Relaxed crystal structures

V2Mo (Fmmm), relaxed in r2SCAN:
{"group": "Fmmm", "cell": {"a": 3.051, "b": 4.405, "c": 12.518}, "sites": [["V", "8i", 0, 0, 0.3299], ["Mo", "4a", 0, 0, 0]]}

VPt (P4/mmm), relaxed in r2SCAN:
{"group": "P4/mmm", "cell": {"a": 2.706, "c": 3.878}, "sites": [["V", "1a", 0, 0, 0], ["Pt", "1d", 0.5, 0.5, 0.5]]}

VIr (Cmmm), relaxed in r2SCAN:
{"group": "Cmmm", "cell": {"a": 5.745, "b": 6.731, "c": 2.811}, "sites": [["V", "4g", 0.2966, 0, 0], ["Ir", "4j", 0, 0.2168, 0.5]]}

VN (Fm-3m), relaxed in PBE:
{"group": "Fm-3m", "cell": {"a": 4.116}, "sites": [["V", "4a", 0, 0, 0], ["N", "4b", 0.5, 0.5, 0.5]]}
